Relaxed structures: amorphous SiO2/HfO2 with an oxide layer of 75% Tb and 25% W

Each slab has the added oxide between SiO2 below and HfO2 above. Learned potentials melted, quenched and relaxed it. DFT then relaxed only its middle, for up to 12 steps.

A slab (Hf24O111Si24Tb6W2), relaxed in r2SCAN:
167
Lattice="10.5 0 0 0 10.5 0 0 0 29" pbc="T T F"
O 3.696 0.195 5.021
O 1.957 2.213 5.059
O 0.95 10.071 5.108
O 6.264 9.827 5.221
O 7.103 7.134 5.394
O 8.821 9.131 5.404
Si 2.177 0.62 5.481
O 6.562 4.452 5.489
O 9.173 5.46 5.485
O 1.336 4.87 5.575
O 0.394 7.495 5.736
O 3.919 3.954 5.833
Si 7.304 8.705 5.849
Si 5.102 0.3 5.877
Si 2.313 3.588 5.925
Si 7.601 5.665 5.931
Si 10.387 9.056 5.892
O 5.554 1.892 5.997
Si 0.138 5.901 6.086
Si 5.445 3.518 6.291
O 2.238 0.575 7.089
O 10.259 9.547 7.434
O 4.855 10.169 7.362
O 2.057 3.175 7.472
O 6.982 8.707 7.463
O 7.612 5.646 7.554
O 0.058 5.784 7.7
O 5.776 3.847 7.881
O 2.482 5.989 8.083
Si 1.889 1.726 8.157
Si 5.565 8.991 8.227
O 4.657 7.613 8.267
O 0.335 1.472 8.553
Si 6.919 4.729 8.685
Si 10.296 10.442 8.763
Si 3.543 6.705 8.949
Si 0.855 5.885 9.132
O 8.077 3.847 9.358
O 2.765 1.767 9.536
O 8.892 10.353 9.57
O 1.276 7.402 9.679
O 5.857 9.418 9.736
O 0.96 9.89 9.784
O 6.146 5.477 9.871
O 9.931 5.719 10.008
O 1.68 4.803 10.147
Si 9.014 4.529 10.51
O 3.76 6.313 10.481
Si 0.947 8.583 10.775
O 9.851 3.277 11.03
Si 2.836 2.164 11.095
Si 2.825 5.124 11.247
Si 6.248 8.959 11.233
Si 9.006 10.011 11.171
O 3.552 3.624 11.408
Si 6.546 5.82 11.436
O 6.637 7.436 11.377
O 9.894 8.66 11.372
O 8.035 5.179 11.648
O 7.505 9.828 11.778
O 9.701 0.759 11.894
O 3.893 1.226 11.883
O 1.459 2.079 11.925
O 2.027 8.528 11.921
Si 10.351 2.206 12.085
O 4.901 9.267 12.102
O 5.522 5.341 12.552
O 2.522 5.674 12.699
Si 4.363 0.089 12.931
O 7.257 3.181 13.445
Tb 3.385 7.606 13.359
O 9.896 2.772 13.531
Tb 5.052 3.34 13.503
O 5.565 0.772 13.758
O 3.252 9.971 13.923
O 5.836 7.843 14.139
O 8.927 0.204 14.462
W 8.591 3.715 14.518
O 7.927 5.453 14.747
Tb 6.686 9.732 14.953
O 10.222 4.472 15.346
O 5.245 4.65 15.297
O 1.419 6.95 15.326
O 4.005 2.476 15.354
Hf 6.101 6.512 15.557
Tb 9.735 6.604 15.628
O 3.979 6.959 15.62
Tb 3.03 0.596 15.839
O 0.729 1.4 15.771
W 9.676 0.394 16.031
O 8.086 2.809 15.958
O 7.817 7.845 15.973
Si 2.607 6.43 16.259
O 0.014 9.33 16.344
O 4.915 9.839 16.416
O 2.634 4.851 16.683
O 7.988 10.378 16.791
Hf 4.501 3.624 16.93
Tb 0.8 3.419 17.146
O 6.412 4.765 17.508
O 9.613 1.718 17.641
O 5.908 7.276 17.615
O 2.783 2.209 17.659
O 2.505 9.817 17.672
O 5.909 2.242 17.789
O 9.375 4.496 17.764
O 2.498 7.222 17.756
O 9.79 7.158 17.776
Hf 7.856 8.496 17.929
Hf 7.75 3.326 18.073
Hf 4.442 8.819 18.065
Hf 0.806 8.693 18.309
O 6.38 9.593 18.741
O 9.38 9.5 18.812
O 4.254 4.841 18.908
O 0.983 4.871 19.109
Hf 6.05 5.917 19.236
Hf 2.604 1.008 19.298
Hf 9.598 5.793 19.313
Hf 5.865 0.958 19.373
Hf 2.634 5.918 19.404
Hf 9.788 0.848 19.462
O 4.19 10.218 19.481
O 7.815 7.244 19.628
O 1.012 10.188 19.62
O 7.839 1.866 19.703
O 7.75 4.676 19.661
O 0.825 2.159 19.799
O 4.351 7.328 19.78
O 0.878 7.354 19.848
O 4.286 2.139 19.925
O 2.574 0.927 21.473
O 6.078 0.927 21.474
O 9.577 0.927 21.475
O 2.581 6.178 21.474
O 6.083 6.177 21.47
O 9.578 6.176 21.472
O 2.582 3.455 21.674
O 6.084 3.456 21.671
O 9.581 3.455 21.672
O 2.581 8.706 21.668
O 6.08 8.705 21.665
O 9.581 8.705 21.668
Hf 0.83 2.343 21.959
Hf 4.333 2.345 21.958
Hf 7.831 2.342 21.96
Hf 0.831 7.594 21.955
Hf 4.33 7.593 21.953
Hf 7.83 7.593 21.953
Hf 2.582 4.929 23.06
Hf 6.084 4.932 23.058
Hf 9.581 4.929 23.06
Hf 2.579 10.181 23.058
Hf 6.079 10.178 23.057
Hf 9.579 10.179 23.058
O 0.828 0.975 23.432
O 4.328 0.976 23.43
O 7.829 0.976 23.434
O 0.832 6.224 23.428
O 4.333 6.225 23.427
O 7.831 6.228 23.431
O 0.83 3.783 23.488
O 4.335 3.785 23.484
O 7.832 3.786 23.485
O 0.83 9.034 23.48
O 4.331 9.033 23.481
O 7.828 9.035 23.477

A slab (Hf24O111Si24Tb6W2), relaxed in r2SCAN:
167
Lattice="10.5 0 0 0 10.5 0 0 0 30" pbc="T T F"
O 8.274 3.358 5.433
O 6.327 1.685 5.515
O 5.627 4.313 5.749
O 10.084 5.055 5.843
O 4.597 10.316 5.875
O 1.891 0.118 5.973
Si 6.782 3.162 6.005
O 0.167 2.249 6.148
Si 9.652 3.538 6.289
O 1.067 7.062 6.295
O 9.02 7.674 6.315
O 9.786 10.264 6.274
Si 5.993 0.391 6.442
O 7.184 9.766 6.377
O 3.271 8.268 6.514
O 3.303 5.57 6.59
Si 3.222 9.884 6.595
Si 0.534 0.724 6.677
Si 10.114 6.482 6.653
Si 8.67 9.215 6.805
Si 4.653 4.762 7.014
Si 2.508 6.942 7.007
O 6.888 3.154 7.633
O 4.352 3.371 7.851
O 9.363 3.619 7.872
O 5.704 0.952 7.966
O 5.41 5.811 7.98
O 3.261 10.345 8.147
O 9.987 6.098 8.245
O 0.81 0.624 8.306
Si 5.638 2.513 8.439
O 8.748 9.251 8.427
O 2.224 7.022 8.599
Si 9.175 4.836 8.911
O 6.569 7.898 8.925
Si 2.168 0.381 9.196
O 7.698 5.417 9.175
Si 6.348 6.304 9.18
Si 7.698 8.933 9.561
Si 2.395 8.015 9.926
O 1.701 9.474 9.936
O 5.717 2.802 9.995
O 4.007 8.399 9.975
O 6.487 9.865 10.131
O 2.832 1.435 10.152
O 9.839 4.324 10.283
Si 5.419 8.692 10.588
O 5.72 6.546 10.695
O 8.436 8.217 10.763
O 1.917 7.276 11.254
O 1.14 2.623 11.553
Si 5.497 2.818 11.631
Si 2.592 1.946 11.708
Si 0.054 3.861 11.703
O 3.884 2.896 11.95
O 6.004 4.318 12.113
O 1.046 5.08 12.123
O 6.27 1.588 12.23
Si 6.058 5.889 12.247
O 5.564 8.85 12.168
Si 8.5 7.762 12.321
O 7.532 6.47 12.535
Si 1.068 6.628 12.494
O 10.027 7.263 12.512
O 2.716 0.622 12.638
O 9.532 3.513 12.842
O 4.971 6.601 13.219
O 3.309 8.771 13.384
O 8.266 8.933 13.38
Si 4.796 8.204 13.504
Tb 6.772 0.339 13.915
O 1.489 6.986 13.982
Si 2.642 10.159 13.957
O 2.113 2.517 14.33
O 1.126 9.904 14.422
O 8.588 1.306 14.719
O 5.14 1.988 14.655
Tb 10.162 8.368 14.747
O 5.546 8.872 14.733
Tb 10.441 3.013 14.797
W 3.664 2.847 15.205
O 3.808 4.613 15.202
O 3.388 0.032 15.381
O 0.395 4.806 15.672
Tb 2.015 6.019 16.027
O 6.965 10.252 16.26
O 9.707 9.888 16.38
W 8.544 0.875 16.529
O 0.632 7.72 16.526
Hf 4.991 9.648 16.735
O 10.108 1.994 16.796
Tb 1.617 9.787 16.839
O 7.293 2.202 16.929
O 3.313 2.466 16.88
O 3.497 8.241 16.888
O 4.651 0.535 18.175
O 1.999 6.068 18.361
O 1.627 0.817 18.51
O 8.681 0.805 18.535
O 5.46 8.701 18.52
O 8.473 6.07 18.605
O 5.225 6.177 18.676
Tb 10.363 7.364 18.678
O 8.497 8.646 18.736
O 5.179 3.224 18.813
O 1.657 3.347 18.769
O 8.739 3.365 18.841
O 1.753 8.722 18.799
Hf 7.009 2.286 18.943
Hf 3.492 7.357 18.926
Hf 3.372 2.139 18.959
Hf 10.453 2.19 18.956
Hf 6.961 7.279 19.162
O 6.788 0.686 20.172
Hf 1.716 4.807 20.19
Hf 5.168 4.767 20.235
Hf 8.728 4.822 20.239
Hf 5.123 10.021 20.167
Hf 8.655 9.969 20.196
O 0.008 5.884 20.289
Hf 1.598 10.072 20.263
O 3.418 0.694 20.427
O 10.386 0.726 20.378
O 3.431 5.938 20.458
O 6.917 5.933 20.628
O 3.572 8.617 20.589
O 10.388 8.727 20.648
O 3.429 3.409 20.653
O 6.947 3.445 20.667
O 10.461 3.406 20.688
O 6.87 8.678 20.711
O 1.68 4.569 22.337
O 5.182 4.573 22.339
O 8.673 4.573 22.34
O 1.68 9.817 22.333
O 5.181 9.821 22.334
O 8.672 9.822 22.334
O 1.683 2.042 22.528
O 5.185 2.044 22.534
O 8.683 2.046 22.532
O 1.683 7.291 22.53
O 5.183 7.294 22.534
O 8.682 7.294 22.532
Hf 3.433 3.158 22.82
Hf 6.933 3.162 22.823
Hf 10.434 3.157 22.82
Hf 3.435 8.407 22.817
Hf 6.932 8.411 22.82
Hf 10.433 8.406 22.816
Hf 1.683 0.57 23.916
Hf 5.184 0.571 23.919
Hf 8.682 0.572 23.918
Hf 1.683 5.821 23.92
Hf 5.184 5.822 23.924
Hf 8.681 5.823 23.923
O 3.433 1.717 24.346
O 6.934 1.719 24.346
O 10.434 1.717 24.345
O 3.433 4.526 24.293
O 6.931 4.529 24.301
O 10.432 4.527 24.291
O 3.432 6.969 24.347
O 6.934 6.97 24.348
O 10.434 6.969 24.346
O 3.432 9.776 24.288
O 6.931 9.778 24.296
O 10.431 9.776 24.285

A slab (Hf24O111Si24Tb6W2), relaxed in r2SCAN:
167
Lattice="10.5 0 0 0 10.5 0 0 0 30" pbc="T T F"
O 10.432 10.447 5.186
O 2.629 0.649 5.287
O 0.204 5.222 5.284
O 7.85 9.579 5.31
O 2.8 4.302 5.404
O 0.784 2.546 5.465
O 5.471 4.987 5.516
O 8.093 5.905 5.475
O 9.876 7.841 5.638
O 6.049 7.687 5.669
O 5.212 10.276 5.683
Si 1.084 0.961 5.768
Si 1.238 4.073 5.865
Si 9.383 9.387 5.879
O 4.524 2.376 6
Si 6.55 6.152 5.982
Si 9.622 6.257 5.985
Si 4.257 4.004 6.099
Si 6.425 9.243 6.067
Si 4.026 0.804 6.156
O 1.032 0.646 7.356
O 1.184 4.244 7.477
O 9.28 9.691 7.485
O 6.723 6.075 7.577
O 9.85 6.064 7.604
O 3.598 0.367 7.689
O 4.113 4.438 7.657
O 6.734 9.429 7.669
Si 8.024 10.09 8.433
Si 2.177 0.593 8.478
O 7.815 1.216 8.523
Si 0.467 5.274 8.497
O 5.628 2.714 8.803
Si 6.33 6.465 9.031
O 2.257 2.076 9.097
Si 4.747 4.042 9.077
O 1.514 6.353 9.181
O 5.315 7.698 9.287
Si 6.869 2.011 9.594
O 10.439 4.38 9.74
O 5.657 5.184 9.72
O 1.745 10.143 9.719
O 7.725 6.693 9.791
O 8.18 9.503 9.943
O 3.605 3.913 10.209
O 7.708 3.098 10.425
O 6.168 0.888 10.533
Si 2.745 2.6 10.52
Si 1.895 6.725 10.737
Si 4.788 7.879 10.818
O 3.492 6.933 10.998
O 4.47 9.437 11.082
O 1.253 8.116 11.216
Si 1.221 9.733 11.228
O 3.695 1.525 11.273
Si 0.433 4.195 11.297
Si 7.522 6.691 11.379
Si 4.941 0.443 11.461
O 1.513 2.965 11.487
Si 8.628 9.339 11.514
O 10.121 9.984 11.591
O 1.244 5.557 11.657
O 6.057 7.396 11.773
Si 8.014 3.687 11.941
O 8.641 7.713 11.941
O 7.524 5.249 12.024
O 9.633 3.772 12.112
O 1.918 10.435 12.489
O 7.683 9.89 12.674
O 5.167 0.633 13.026
O 7.279 2.772 12.982
Tb 3.41 1.635 13.827
Tb 7.173 1.016 14.152
O 3.799 3.866 14.187
Tb 7.182 7.884 14.298
Tb 0.488 9.995 14.3
O 0.868 4.462 14.384
O 5.364 6.348 14.516
O 8.664 5.17 14.615
O 9.54 1.005 14.657
O 9.424 8.453 14.704
O 2.778 0.074 15.162
O 5.82 9.344 15.219
W 4.349 5.135 15.308
W 10.111 4.839 15.505
O 4.943 1.58 15.599
O 7.599 2.174 16.021
O 2.983 5.932 16.092
O 7.607 7.167 16.281
Hf 4.397 10.139 16.283
O 0.024 6.38 16.517
O 0.406 9.932 16.503
O 9.952 3.387 16.59
O 5.368 4.322 16.582
Hf 9.38 1.32 16.656
Hf 9.518 8.333 16.687
O 8.273 10.005 16.825
Hf 6.045 2.402 17.131
O 3.228 9.05 17.679
O 5.471 0.551 17.901
Hf 6.699 6.829 17.991
Tb 1.766 6.383 18.114
O 0.22 1.238 18.238
O 4.72 6.508 18.429
O 0.486 8.378 18.436
Hf 1.615 10.207 18.445
O 8.134 1.488 18.471
O 2.795 1.597 18.525
O 2.53 4.324 18.54
O 8.342 8.058 18.511
O 5.932 8.581 18.702
Hf 7.355 10.073 18.686
O 5.523 2.889 19.043
O 7.226 5.244 19.053
Si 2.278 2.938 19.314
O 10.31 6.115 19.492
Tb 4.611 4.766 19.731
Hf 4.155 8.284 19.692
Hf 4.606 1.297 19.941
Hf 9.722 1.434 19.984
O 2.699 6.933 20.039
Hf 9.687 8.095 20.007
O 3.469 10.12 19.983
O 8.804 10.014 20.138
O 0.935 2.881 20.219
Hf 8.836 4.987 20.312
O 0.877 10.23 20.32
O 6.239 0.126 20.373
O 3.418 2.99 20.535
O 8.76 3.038 20.587
O 8.216 6.836 20.976
O 5.132 8.338 21.645
O 5.17 5.262 21.844
O 10.427 5.043 21.922
O 10.428 1.346 22.026
O 10.46 8.305 21.955
O 2.45 8.489 22.025
O 5.261 1.524 22.082
O 2.527 5.028 22.084
O 2.467 1.371 22.17
Hf 1.627 3.235 22.312
Hf 1.42 6.69 22.331
Hf 6.453 10.184 22.318
O 7.722 4.728 22.374
Hf 1.338 10.186 22.395
Hf 6.663 6.554 22.501
O 7.698 8.58 22.545
O 7.772 1.096 22.97
Hf 3.937 8.463 23.439
Hf 6.574 3.033 23.46
Hf 9.301 4.914 23.558
Hf 4.056 5.163 23.593
Hf 9.359 8.255 23.596
Hf 3.989 1.276 23.692
Hf 9.534 1.576 23.691
O 0.297 3.239 23.838
O 3.213 3.24 23.762
O 0.107 6.666 23.9
O 2.793 6.78 23.929
O 5.285 6.992 23.875
O 5.232 9.999 23.888
O 8.167 6.606 24.019
O 2.682 10.123 24.001
O 10.205 10.151 24.044
O 8.384 3.186 24.4
O 5.745 4.519 24.38
O 5.514 1.966 24.7

A slab (Hf24O111Si24Tb6W2), relaxed in r2SCAN:
167
Lattice="10.5 0 0 0 10.5 0 0 0 30" pbc="T T F"
O 8.019 7.15 5.38
O 6.321 9.27 5.485
O 5.318 6.712 5.631
O 8.17 0.663 5.835
O 4.869 4.063 5.772
O 5.598 1.404 6.007
O 0.346 6.641 6.027
Si 6.573 7.713 5.958
O 3.066 2.214 6.185
Si 6.651 0.181 6.272
O 2.818 5.676 6.278
O 0.367 1.914 6.423
Si 4.449 5.534 6.372
Si 9.285 6.987 6.418
Si 4.62 2.615 6.505
O 8.524 3.012 6.604
Si 9.27 1.555 6.7
O 1.88 10.378 6.75
Si 1.857 1.486 6.982
Si 1.638 6.504 7.029
O 9.398 8.479 7.071
O 8.886 5.684 7.301
O 2.342 7.92 7.349
O 6.735 7.722 7.578
Si 8.494 4.187 7.717
O 6.513 10.289 7.87
O 9.37 0.597 8.023
O 4.791 5.529 7.968
Si 1.972 9.331 7.984
O 4.869 2.918 8.106
Si 9.541 9.507 8.327
O 7.057 4.287 8.417
O 1.124 5.967 8.495
O 2.27 1.735 8.57
O 9.59 3.572 8.745
Si 6.81 8.898 8.688
Si 5.484 4.293 8.762
O 0.569 9.319 8.82
O 3.149 9.835 8.976
O 8.372 8.963 9.36
Si 2.768 0.724 9.788
O 5.746 8.782 9.816
O 3.084 5.475 10.009
Si 1.49 5.615 10.053
Si 9.672 4.08 10.283
O 5.376 4.632 10.371
O 8.969 5.507 10.436
O 0.774 4.231 10.545
O 4.075 1.268 10.573
O 1.568 0.341 10.849
Si 4.254 5.568 11.122
O 1.1 6.76 11.14
O 8.944 2.958 11.203
O 4.572 7.236 11.349
Tb 9.164 7.37 11.348
Si 5.729 8.431 11.397
O 6.511 1.889 11.534
Si 5.115 1.077 11.822
O 7.149 7.945 11.885
O 5.313 9.908 12.052
Si 7.74 2.699 12.242
Si 1.149 10.107 12.253
O 0.144 8.806 12.459
O 3.612 5.313 12.557
Tb 2.563 7.229 12.83
O 7.327 4.112 12.949
O 2.551 9.538 12.857
O 0.378 0.788 13.074
O 4.539 1.494 13.248
O 8.365 1.727 13.382
O 8.892 6.317 13.461
O 4.717 8.015 13.896
Si 9.562 0.862 13.993
Si 7.789 5.238 14.022
Tb 4.058 10.213 14.277
O 6.467 6.085 14.538
O 8.923 9.926 14.501
Tb 9.991 7.866 14.671
O 1.652 7.551 14.949
O 8.411 4.461 15.32
W 5.105 7.061 15.4
O 9.989 1.415 15.473
O 3.827 5.875 15.545
O 2.313 0.199 15.571
O 5.731 3.514 16.112
O 10.141 6.212 16.248
O 4.075 8.584 16.214
Si 9.426 4.779 16.542
Hf 2.078 8.939 16.517
O 0.238 3.815 16.642
O 10.398 9.056 16.585
Hf 9.02 10.417 16.568
O 2.913 3.356 16.652
Tb 1.819 5.47 16.655
Tb 1.266 1.777 16.888
O 6.168 7.214 16.919
O 7.241 9.701 16.884
W 4.604 3.438 17.375
O 1.976 7.319 17.892
O 9.433 1.274 18.034
O 4.501 1.65 17.953
O 8.631 4.808 17.983
O 4.263 5.138 18.124
O 1.819 10.256 18.066
Hf 6.722 8.512 18.35
O 1.439 4.998 19.007
O 5.823 3.44 19.107
O 1.475 1.961 19.293
O 8.17 7.306 19.336
O 5.444 9.943 19.3
O 8.156 9.858 19.489
O 5.405 7.313 19.651
Hf 8.786 1.525 19.839
Hf 1.598 6.963 19.753
Hf 5 1.671 19.868
Hf 8.667 5.168 19.888
O 0.357 8.671 19.87
Hf 1.592 10.435 19.945
Hf 4.955 5.138 20.019
O 9.639 3.357 20.208
O 2.743 8.639 20.182
Hf 1.605 3.583 20.304
O 3.622 3.348 20.368
Hf 9.072 8.563 20.548
Hf 4.586 8.8 20.585
O 6.858 1.371 20.692
O 6.857 5.465 20.748
O 10.229 6.262 20.722
O 3.441 0.577 20.758
O 10.251 0.572 20.787
O 3.24 6.08 20.777
O 1.561 4.633 22.366
O 5.057 4.635 22.368
O 8.566 4.637 22.368
O 1.556 9.884 22.36
O 5.066 9.885 22.361
O 8.561 9.886 22.361
O 1.565 1.912 22.549
O 5.06 1.913 22.554
O 8.562 1.912 22.554
O 1.562 7.158 22.558
O 5.061 7.161 22.556
O 8.56 7.161 22.556
Hf 3.311 0.795 22.84
Hf 6.811 0.795 22.842
Hf 10.313 0.793 22.841
Hf 6.81 6.045 22.848
Hf 3.311 6.042 22.851
Hf 10.311 6.042 22.851
Hf 1.564 3.377 23.947
Hf 5.06 3.378 23.949
Hf 8.564 3.378 23.947
Hf 1.561 8.628 23.945
Hf 5.062 8.629 23.945
Hf 8.561 8.632 23.946
O 3.307 4.668 24.324
O 6.811 4.671 24.319
O 10.316 4.67 24.325
O 3.309 9.919 24.308
O 6.813 9.924 24.317
O 10.31 9.922 24.316
O 3.311 2.225 24.374
O 6.811 2.231 24.37
O 10.315 2.228 24.367
O 3.313 7.478 24.377
O 6.81 7.481 24.374
O 10.309 7.481 24.373

A slab (Hf24O111Si24Tb6W2), relaxed in r2SCAN:
167
Lattice="10.5 0 0 0 10.5 0 0 0 30" pbc="T T F"
O 5.676 0.878 5.337
O 5.989 3.707 5.469
O 4.788 8.552 5.553
O 7.83 5.786 5.744
O 5.156 6.067 6.099
Si 5.959 2.256 6.219
Si 6.423 5.077 6.245
O -0.001 6.681 6.192
O 2.629 6.923 6.231
Si 5.198 10.013 6.156
Si 4.192 7.309 6.459
O 2.158 2.069 6.613
O 1.403 4.589 6.608
Si 8.938 6.659 6.599
O 8.448 8.192 6.592
O 8.978 0.225 6.827
O 7.445 2.252 6.842
O 3.774 10.405 6.825
Si 1.363 6.176 6.931
O 10.113 2.678 7.135
O 6.44 9.789 7.177
O 4.737 2.256 7.319
Si 1.163 3.161 7.295
Si 3.377 1.341 7.409
Si 8.837 1.728 7.439
Si 8.029 9.513 7.385
O 6.666 4.734 7.839
O 8.926 6.031 8.11
O 4.245 7.67 8.056
O 1.363 6.406 8.559
O 6.693 7.176 8.68
Si 7.486 5.762 8.793
O 2.813 1.052 8.906
O 1.645 3.34 8.85
O 8.643 1.626 9.047
O 8.263 9.516 8.995
Si 5.213 7.354 9.297
Si 1.922 2.041 9.791
O 0.682 8.855 9.841
Si 1.05 7.263 9.917
Si 8.26 0.298 9.981
O 0.675 1.094 10.084
O 7.604 4.991 10.188
O 4.584 6.142 10.173
O 5.238 8.723 10.166
O 6.812 0.382 10.678
O 10.376 6.5 10.738
Si 0.435 10.171 10.817
O 2.312 7.211 10.952
O 9.346 10.369 11.125
O 2.507 2.516 11.241
Si 5.627 9.898 11.228
Si 3.602 6.372 11.452
O 4.37 0.298 11.593
Si 7.301 5.184 11.763
O 6.621 6.656 11.833
O 0.621 4.242 11.934
O 3.176 4.933 12.025
Si 10.333 5.653 12.121
O 1.364 10.07 12.153
Si 2.12 3.757 12.269
O 8.77 5.448 12.463
O 6.626 4.02 12.593
O 6.109 9.111 12.584
O 4.226 7.251 12.658
Si 5.828 7.553 12.953
Tb 3.151 0.946 13.12
O 0.379 6.433 13.408
O 2.312 3.034 13.694
Tb 0.999 8.478 13.683
O 9.322 8.655 13.797
O 8.067 0.795 14.344
O 4.859 1.823 14.384
O 6.349 7.116 14.368
Tb 6.883 3.075 14.533
Tb 8.444 6.64 14.59
O 0.343 10.327 14.895
O 8.633 4.406 14.972
W 9.003 10.012 15.099
O 3.39 0.035 15.389
O 2.637 5.77 15.453
O 5.306 4.347 15.689
Si 4.69 0.979 15.774
Tb 2.823 3.573 15.826
O 1.421 8.11 15.856
O 8.132 8.616 16.052
O 6.114 0.464 16.316
O 9.861 6.542 16.388
O 0.737 4.506 16.51
W 1.33 6.351 16.514
O 7.347 5.869 16.706
O 9.224 0.325 16.795
Tb 1.59 10.208 16.818
O 1.579 1.927 16.857
O 4.225 2.071 16.924
O 7.756 2.891 16.904
Hf 9.157 4.473 16.905
Si 5.785 5.338 16.853
O 4.903 6.668 17.151
Hf 7.539 1.114 17.594
Hf 8.114 7.531 17.904
O 2.066 6.456 18.109
O 5.723 4.408 18.286
O 3.174 9.194 18.339
O 6.482 9.114 18.429
O 2.778 3.88 18.477
O 9.669 8.553 18.515
O 9.975 3.348 18.579
O 9.002 5.76 18.635
Hf 1.252 2.421 18.73
Hf 4.774 7.866 18.698
Hf 4.514 2.694 18.85
O 0.869 0.416 19.032
O 5.975 1.35 19.104
O 6.671 6.855 19.303
O 8.348 0.628 19.456
O 3.088 1.495 19.639
O 4.244 6.407 20.02
Hf 9.822 9.778 19.987
Hf 9.844 4.753 20.122
Hf 2.546 5.267 20.074
Hf 2.707 10.085 20.081
Hf 6.192 5.167 20.179
Hf 6.563 10.174 20.151
O 0.832 6.085 20.331
O 4.631 9.243 20.527
O 1.118 3.566 20.592
O 4.607 3.8 20.602
O 7.911 4.125 20.626
O 8.059 8.937 20.715
O 1.111 9.029 20.697
O 2.793 4.978 22.275
O 6.29 4.981 22.275
O 9.784 4.982 22.276
O 2.792 10.228 22.276
O 6.291 10.232 22.277
O 9.784 10.233 22.277
O 2.796 2.452 22.467
O 6.296 2.455 22.473
O 9.796 2.456 22.473
O 2.797 7.703 22.468
O 6.297 7.705 22.473
O 9.795 7.707 22.473
Hf 1.046 3.569 22.759
Hf 4.546 3.57 22.76
Hf 8.045 3.572 22.762
Hf 1.047 8.819 22.76
Hf 4.547 8.819 22.761
Hf 8.045 8.822 22.764
Hf 2.796 0.983 23.86
Hf 6.296 0.984 23.862
Hf 9.795 0.986 23.862
Hf 2.797 6.232 23.858
Hf 6.296 6.232 23.861
Hf 9.795 6.235 23.861
O 1.043 4.94 24.227
O 4.546 4.939 24.231
O 8.041 4.942 24.234
O 1.043 10.19 24.229
O 4.547 10.19 24.232
O 8.041 10.193 24.237
O 1.049 2.131 24.286
O 4.544 2.131 24.287
O 8.047 2.134 24.288
O 1.048 7.38 24.285
O 4.545 7.381 24.287
O 8.047 7.384 24.289
